Relaxed surfaces of BaLa3Te4 (R-3m)

Miller indices refer to the conventional cell with roughly a = 4.6 Å, c = 45.7 Å. A slab's termination, or an adsorbate's site, needn't be the most stable one. Unless it was free, the lattice is the bulk crystal's, which may come from another functional.

A (01-18) slab (4 Ba, 12 La and 16 Te atoms), relaxed in r2SCAN+rVV10:
32
Lattice="4.638 0 0 0 18.6861 0 0 0 25.9474" pbc="T T F"
Te 0 4.574 7.752
Te 0 14.278 7.846
Te 0 0.058 7.883
Ba 2.319 7.205 7.941
Te 0 9.78 7.905
La 2.319 2.27 8.22
La 2.319 12.068 8.366
La 2.319 16.516 8.388
La 0 0.027 11.216
Ba 0 4.89 11.236
La 0 9.755 11.216
La 0 14.205 11.173
Te 2.319 2.345 11.337
Te 2.319 7.429 11.343
Te 2.319 11.967 11.501
Te 2.319 16.475 11.52
Te 0 9.652 14.428
Te 0 14.161 14.446
Te 0 0.013 14.604
Te 0 5.097 14.611
Ba 2.319 2.551 14.711
La 2.319 7.415 14.731
La 2.319 16.372 14.732
La 2.319 11.923 14.775
La 0 9.612 17.559
La 0 14.06 17.582
La 0 5.172 17.727
Ba 0 0.236 18.006
Te 2.319 16.348 18.042
Te 2.319 7.383 18.065
Te 2.319 11.849 18.102
Te 2.319 2.868 18.195

A (01-15) slab (6 Ba, 18 La and 24 Te atoms), relaxed in r2SCAN+rVV10:
48
Lattice="9.276 0 0 2.319 16.7111 0 0 0 26.8408" pbc="T T F"
Ba 2.318 16.105 7.785
Te 4.637 13.875 8.166
Te 9.278 13.864 8.158
La 2.323 11.801 9.142
La 6.953 11.82 9.102
Te 4.647 9.604 9.19
Te 9.266 9.615 9.234
Te 9.277 5.25 10.031
Te 4.634 5.265 10.044
La 2.317 7.535 10.018
La 6.958 7.522 10.012
Te 9.274 0.879 10.856
La 2.344 3.18 10.891
La 6.929 3.179 10.885
Te 4.637 0.928 10.989
Ba 4.684 15.109 11.442
Ba 9.226 15.108 11.431
Te 2.318 12.637 12.137
Te 6.957 12.595 12.123
La 4.622 10.302 12.513
La 9.291 10.319 12.545
Te 2.315 8.137 12.997
Te 6.961 8.15 12.985
La 4.638 5.942 13.42
La 9.276 5.942 13.42
Te 6.961 3.747 13.844
Te 2.315 3.734 13.856
La 4.654 1.582 14.328
La 9.261 1.565 14.296
Te 4.638 16 14.718
Te 9.277 15.958 14.704
Ba 2.369 13.487 15.41
Ba 6.911 13.486 15.398
La 6.932 8.704 15.95
Te 4.639 10.955 15.852
La 2.347 8.704 15.956
Te 9.278 11.004 15.985
La 6.959 4.349 16.823
La 2.318 4.362 16.829
Te 4.642 6.619 16.797
Te 9.275 6.634 16.81
Te 9.286 2.269 17.607
La 2.323 0.064 17.739
La 6.953 0.083 17.698
Te 4.629 2.28 17.651
Te 2.317 14.73 18.683
Te 6.958 14.72 18.675
Ba 9.277 12.49 19.056

A (0 1 -1 11) slab (8 Ba, 24 La and 32 Te atoms), relaxed in r2SCAN+rVV10 with the first 26 atoms held:
64
Lattice="9.276 0 0 2.319 21.2449 0 0 0 27.3794" pbc="T T F"
La 2.319 1.975 11.658
La 6.957 1.975 11.658
Te 4.638 4.201 11.941
Te 9.276 4.201 11.941
La 2.319 6.446 12.242
La 6.957 6.446 12.242
Te 4.638 8.691 12.544
Te 9.276 8.691 12.544
La 2.319 10.916 12.827
La 6.957 10.916 12.827
Te 4.638 13.196 13.162
Te 9.276 13.196 13.162
Ba 2.319 15.676 13.69
Ba 6.957 15.676 13.69
Te 4.638 18.156 14.217
Te 9.276 18.156 14.217
La 2.319 20.436 14.553
La 6.957 20.436 14.553
Te 2.319 1.416 14.835
Te 6.957 1.416 14.835
La 4.638 3.661 15.137
La 9.276 3.661 15.137
Te 2.319 5.906 15.439
Te 6.957 5.906 15.439
La 4.638 8.132 15.722
La 9.276 8.132 15.722
Ba 9.279 0.516 8.04
Te 2.35 2.691 8.38
Te 6.925 2.684 8.378
Te 2.326 7.1 8.88
Te 6.95 7.103 8.883
La 4.643 4.859 8.952
La 9.272 4.88 8.965
La 4.635 9.282 9.543
La 9.28 9.273 9.542
Te 2.317 11.524 9.474
Te 6.958 11.522 9.488
La 4.627 13.656 10.119
La 9.286 13.655 10.119
Te 6.957 15.949 10.137
Te 2.319 15.981 10.134
Ba 4.677 18.433 10.882
Ba 9.238 18.433 10.881
Te 2.319 20.917 11.239
Te 6.957 20.956 11.237
Te 2.319 10.396 16.143
Te 6.957 10.435 16.14
Ba 4.599 12.919 16.497
Ba 9.314 12.919 16.498
Te 2.319 15.403 17.242
Te 6.957 15.371 17.245
La 4.649 17.696 17.261
La 9.266 17.697 17.26
La 2.322 0.825 17.836
La 6.953 0.834 17.838
Te 2.318 19.83 17.891
Te 6.959 19.829 17.905
La 2.314 5.248 18.428
La 6.961 5.228 18.415
Te 4.631 3.007 18.5
Te 9.283 3.004 18.496
Te 4.607 7.416 18.999
Te 9.308 7.423 19.002
Ba 6.954 9.591 19.34

A (0 1 -1 11) slab (4 Ba, 12 La and 16 Te atoms), relaxed in r2SCAN+rVV10 with the first 13 atoms held:
32
Lattice="4.638 0 0 2.319 21.2449 0 0 0 26.8521" pbc="T T F"
Te 2.319 20.94 11.322
La 2.319 1.975 11.658
Te 4.638 4.201 11.941
La 2.319 6.446 12.242
Te 4.638 8.691 12.544
La 2.319 10.916 12.827
Te 4.638 13.196 13.162
Ba 2.319 15.676 13.69
Te 4.638 18.156 14.217
La 2.319 20.436 14.553
Te 2.319 1.416 14.835
La 4.638 3.661 15.137
Te 2.319 5.906 15.439
Ba 4.638 0.214 8.008
Te 2.319 2.661 8.347
Te 2.319 7.081 8.873
La 4.638 4.858 8.961
La 4.638 9.253 9.533
Te 2.319 11.496 9.475
La 4.638 13.629 10.105
Te 2.319 15.916 10.155
Ba 4.638 18.405 10.786
La 4.638 8.195 15.74
Te 2.319 10.431 16.111
Ba 4.638 12.874 16.58
Te 2.319 15.402 17.219
La 4.638 17.707 17.272
La 2.319 0.849 17.84
Te 2.319 19.849 17.902
Te 4.638 3.071 18.476
La 2.319 5.411 18.487
Te 4.638 7.483 18.887

A (01-15) slab (3 Ba, 9 La and 12 Te atoms), relaxed in r2SCAN+rVV10 with the first 10 atoms held:
24
Lattice="4.638 0 0 2.319 16.7111 0 0 0 26.4763" pbc="T T F"
Te 4.638 0.9 11.216
Ba 4.638 15.102 11.58
Te 2.319 12.593 11.945
La 4.638 10.338 12.42
Te 2.319 8.152 12.926
La 4.638 5.942 13.42
Te 2.319 3.731 13.915
La 4.638 1.546 14.421
Te 4.638 16.002 14.896
Ba 2.319 13.493 15.261
Ba 2.319 16.684 7.977
Te 4.638 14.119 8.18
La 2.319 11.912 8.936
Te 4.638 9.685 9.077
La 2.319 7.581 9.929
Te 4.638 5.295 10.06
La 2.319 3.183 10.874
Te 4.638 10.98 15.683
La 2.319 8.762 15.907
Te 4.638 6.657 16.746
La 2.319 4.407 16.886
Te 4.638 2.282 17.721
La 4.638 16.636 17.963
Te 2.319 14.67 18.52

A (0001) slab (2 Ba, 6 La and 8 Te atoms), relaxed in r2SCAN+rVV10:
16
Lattice="4.638 0 0 0 8.0333 0 0 0 31.1116" pbc="T T F"
Ba 0 7.97 8.139
Te 2.319 1.38 10.034
Te 0 5.319 10.04
La 0 2.697 11.897
La 2.319 6.662 11.898
Te 0 0.002 13.709
Te 2.319 4.013 13.73
La 2.319 1.339 15.556
La 0 5.356 15.556
Te 0 2.675 17.403
Te 2.319 6.698 17.382
La 2.319 4.049 19.214
La 0 8.014 19.214
Te 2.319 1.297 21.078
Te 0 5.392 21.072
Ba 0 2.741 22.972

A (01-12) slab (3 Ba, 9 La and 12 Te atoms), relaxed in r2SCAN+rVV10:
24
Lattice="4.638 0 0 0 15.544 0 0 0 29.7303" pbc="T T F"
Te 0 12.181 7.98
La 2.319 10.416 9.113
Te 0 8.25 9.9
Ba 0 14.135 10.702
La 2.319 6.406 11.214
Te 0 4.225 11.761
Te 2.319 11.854 11.897
La 0 9.724 12.942
La 2.319 2.362 12.991
Te 0 0.214 13.789
Te 2.319 7.762 13.959
La 0 5.696 14.865
Ba 2.319 13.468 14.865
Te 2.319 3.631 15.771
Te 0 11.178 15.941
La 2.319 9.03 16.739
La 0 1.669 16.788
Te 2.319 15.082 17.834
Te 0 7.167 17.969
La 2.319 4.986 18.516
Ba 0 12.801 19.028
Te 0 3.142 19.83
La 2.319 0.976 20.617
Te 0 14.755 21.751
